Relaxed surfaces of Hf5Ru3 (P4/mmm)

Miller indices refer to the conventional cell with roughly a = 3.2 Å, c = 13.8 Å. A slab's termination, or an adsorbate's site, needn't be the most stable one. Unless it was free, the lattice is the bulk crystal's, which may come from another functional.

A (110) slab (20 Hf and 12 Ru atoms), relaxed in RPBE:
32
Lattice="4.6381 0 0 0 13.9023 0 0 0 21.9571" pbc="T T F"
Hf 2.319 0 7.519
Hf 2.319 3.135 7.544
Hf 2.319 10.767 7.544
Hf 0 5.42 7.553
Hf 0 8.483 7.553
Ru 0 1.653 7.666
Ru 2.319 6.951 7.653
Ru 0 12.249 7.666
Hf 0 0 9.81
Ru 2.319 1.654 9.806
Hf 0 3.269 9.789
Hf 2.319 5.306 9.795
Ru 0 6.951 9.798
Hf 2.319 8.596 9.795
Hf 0 10.633 9.789
Ru 2.319 12.248 9.806
Hf 2.319 0 12.148
Ru 0 1.654 12.151
Hf 2.319 3.269 12.168
Hf 0 5.306 12.162
Ru 2.319 6.951 12.159
Hf 0 8.596 12.162
Hf 2.319 10.633 12.168
Ru 0 12.248 12.151
Ru 2.319 1.653 14.291
Ru 0 6.951 14.304
Ru 2.319 12.249 14.291
Hf 0 0 14.438
Hf 0 3.135 14.413
Hf 2.319 5.42 14.405
Hf 2.319 8.483 14.405
Hf 0 10.767 14.413

A (110) slab with CO added as an adsorbate (1 C, 40 Hf, 1 O and 24 Ru atoms), relaxed in RPBE with the first 32 atoms held:
66
Lattice="9.2761 0 0 0 13.9023 0 0 0 21.9571" pbc="T T F"
Hf 2.319 0 6.269
Hf 6.957 0 6.269
Hf 2.319 3.135 6.294
Hf 6.957 3.135 6.294
Hf 0 5.42 6.303
Hf 4.638 5.42 6.303
Hf 0 8.483 6.303
Hf 4.638 8.483 6.303
Hf 2.319 10.767 6.294
Hf 6.957 10.767 6.294
Ru 0 1.653 6.416
Ru 4.638 1.653 6.416
Ru 2.319 6.951 6.403
Ru 6.957 6.951 6.403
Ru 0 12.249 6.416
Ru 4.638 12.249 6.416
Hf 0 3.269 8.539
Hf 4.638 3.269 8.539
Hf 2.319 5.306 8.545
Hf 6.957 5.306 8.545
Ru 0 6.951 8.548
Ru 4.638 6.951 8.548
Hf 2.319 8.596 8.545
Hf 6.957 8.596 8.545
Hf 0 10.633 8.539
Hf 4.638 10.633 8.539
Hf 0 0 8.56
Hf 4.638 0 8.56
Ru 2.319 1.654 8.556
Ru 6.957 1.654 8.556
Ru 2.319 12.248 8.556
Ru 6.957 12.248 8.556
Ru 4.64 1.644 10.883
Ru 9.274 1.623 10.889
Hf 6.954 3.237 10.921
Hf 2.311 3.251 10.943
Hf 4.622 5.318 10.94
Ru 2.312 6.986 10.907
Ru 6.968 6.961 10.917
Hf 4.635 8.594 10.903
Hf 9.275 8.632 10.855
Hf 2.334 10.643 10.898
Hf 6.946 10.638 10.903
Ru 0.001 12.225 10.892
Ru 4.641 12.238 10.885
Hf 2.314 13.895 10.891
Hf 6.963 13.892 10.892
Hf 0.024 5.312 10.98
Ru 2.355 1.554 13.027
Ru 6.934 1.596 13.038
Ru 2.323 12.2 13.044
Ru 6.96 12.204 13.043
Hf 4.638 3.11 13.141
Ru 4.634 6.971 13.074
Ru 0.083 7.27 13.089
Hf 6.907 8.522 13.144
Hf 6.961 5.406 13.161
Hf 2.389 8.543 13.173
Hf 0.003 10.707 13.156
Hf 4.649 10.759 13.161
Hf 9.271 13.838 13.176
Hf 4.648 13.872 13.171
Hf 0.022 3.061 13.267
Hf 2.282 5.41 13.256
C 9.134 5.333 13.678
O 0.765 4.648 14.558
